Relaxed surfaces of Mo5As4 (I4/m)

Miller indices refer to the conventional cell with roughly a = 9.6 Å, c = 3.3 Å. A slab's termination, or an adsorbate's site, needn't be the most stable one. Unless it was free, the lattice is the bulk crystal's, which may come from another functional.

A (110) slab (8 As and 10 Mo atoms), relaxed in RPBE:
18
Lattice="3.3124 0 0 1.6562 6.8767 0 0 0 26.1697" pbc="T T F"
As 1.656 5.398 7.198
Mo 1.656 0.484 7.675
As 3.312 2.408 7.955
Mo 3.313 4.638 9.127
Mo 1.656 6.815 9.615
Mo 1.656 2.21 10.132
As 1.656 4.507 11.199
As 3.312 1.551 11.948
Mo 3.313 6.335 11.923
Mo 3.312 0.541 14.247
As 3.312 5.326 14.221
As 1.656 2.37 14.971
Mo 1.656 4.667 16.038
Mo 1.656 0.061 16.554
Mo 3.312 2.239 17.043
As 3.312 4.468 18.215
Mo 1.656 6.393 18.495
As 1.656 1.479 18.972

A (110) slab with C added as an adsorbate (16 As, 1 C and 20 Mo atoms), relaxed in RPBE with the first 24 atoms held:
37
Lattice="6.6249 0 0 1.6562 6.8767 0 0 0 26.1697" pbc="T T F"
As 1.656 5.398 5.948
As 4.969 5.398 5.948
Mo 1.656 0.484 6.425
Mo 4.969 0.484 6.425
As 3.312 2.408 6.705
As 6.625 2.408 6.705
Mo 3.313 4.638 7.877
Mo 6.625 4.638 7.877
Mo 1.656 6.815 8.365
Mo 4.969 6.815 8.365
Mo 1.656 2.21 8.882
Mo 4.969 2.21 8.882
As 1.656 4.507 9.949
As 4.969 4.507 9.949
As 3.312 1.551 10.698
As 6.625 1.551 10.698
Mo 3.313 6.335 10.673
Mo 6.625 6.335 10.673
Mo 3.312 0.541 12.997
Mo 6.625 0.541 12.997
As 3.312 5.326 12.971
As 6.625 5.326 12.971
As 1.656 2.37 13.721
As 4.969 2.37 13.721
Mo 1.66 4.652 14.777
Mo 4.961 4.655 14.79
Mo 1.644 0.041 15.248
Mo 4.978 0.049 15.347
Mo 3.275 2.2 15.804
Mo 6.664 2.232 15.816
As 3.304 4.451 16.907
As 6.627 4.599 16.928
C 1.652 1.347 17.037
Mo 1.826 6.487 17.348
Mo 4.8 6.483 17.347
As 4.974 1.472 17.702
As 1.655 0.988 18.968

A (110) slab with O added as an adsorbate (16 As, 20 Mo and 1 O atoms), relaxed in RPBE with the first 24 atoms held:
37
Lattice="6.6249 0 0 1.6562 6.8767 0 0 0 26.1697" pbc="T T F"
As 1.656 5.398 5.948
As 4.969 5.398 5.948
Mo 1.656 0.484 6.425
Mo 4.969 0.484 6.425
As 3.312 2.408 6.705
As 6.625 2.408 6.705
Mo 3.313 4.638 7.877
Mo 6.625 4.638 7.877
Mo 1.656 6.815 8.365
Mo 4.969 6.815 8.365
Mo 1.656 2.21 8.882
Mo 4.969 2.21 8.882
As 1.656 4.507 9.949
As 4.969 4.507 9.949
As 3.312 1.551 10.698
As 6.625 1.551 10.698
Mo 3.313 6.335 10.673
Mo 6.625 6.335 10.673
Mo 3.312 0.541 12.997
Mo 6.625 0.541 12.997
As 3.312 5.326 12.971
As 6.625 5.326 12.971
As 1.656 2.37 13.721
As 4.969 2.37 13.721
Mo 4.972 4.669 14.75
Mo 1.652 4.669 14.785
Mo 1.66 0.032 15.293
Mo 4.961 0.041 15.295
Mo 3.302 2.247 15.782
Mo 6.641 2.196 15.803
As 3.333 4.492 16.894
As 6.612 4.483 16.892
Mo 4.978 6.388 17.255
As 1.677 1.489 17.667
As 4.956 1.499 17.663
Mo 1.654 6.279 17.738
O 1.649 5.953 19.413

A (110) slab (16 As and 20 Mo atoms), relaxed in RPBE with the first 24 atoms held:
36
Lattice="6.6249 0 0 1.6562 6.8767 0 0 0 26.1697" pbc="T T F"
As 1.656 5.398 5.948
As 4.969 5.398 5.948
Mo 1.656 0.484 6.425
Mo 4.969 0.484 6.425
As 3.312 2.408 6.705
As 6.625 2.408 6.705
Mo 3.313 4.638 7.877
Mo 6.625 4.638 7.877
Mo 1.656 6.815 8.365
Mo 4.969 6.815 8.365
Mo 1.656 2.21 8.882
Mo 4.969 2.21 8.882
As 1.656 4.507 9.949
As 4.969 4.507 9.949
As 3.312 1.551 10.698
As 6.625 1.551 10.698
Mo 3.313 6.335 10.673
Mo 6.625 6.335 10.673
Mo 3.312 0.541 12.997
Mo 6.625 0.541 12.997
As 3.312 5.326 12.971
As 6.625 5.326 12.971
As 1.656 2.37 13.721
As 4.969 2.37 13.721
Mo 1.656 4.668 14.789
Mo 4.969 4.669 14.788
Mo 1.655 0.06 15.304
Mo 4.97 0.061 15.304
Mo 3.313 2.24 15.792
Mo 6.624 2.241 15.794
As 3.313 4.466 16.967
As 6.624 4.467 16.972
Mo 1.656 6.39 17.245
Mo 4.969 6.389 17.244
As 1.656 1.477 17.718
As 4.968 1.478 17.718
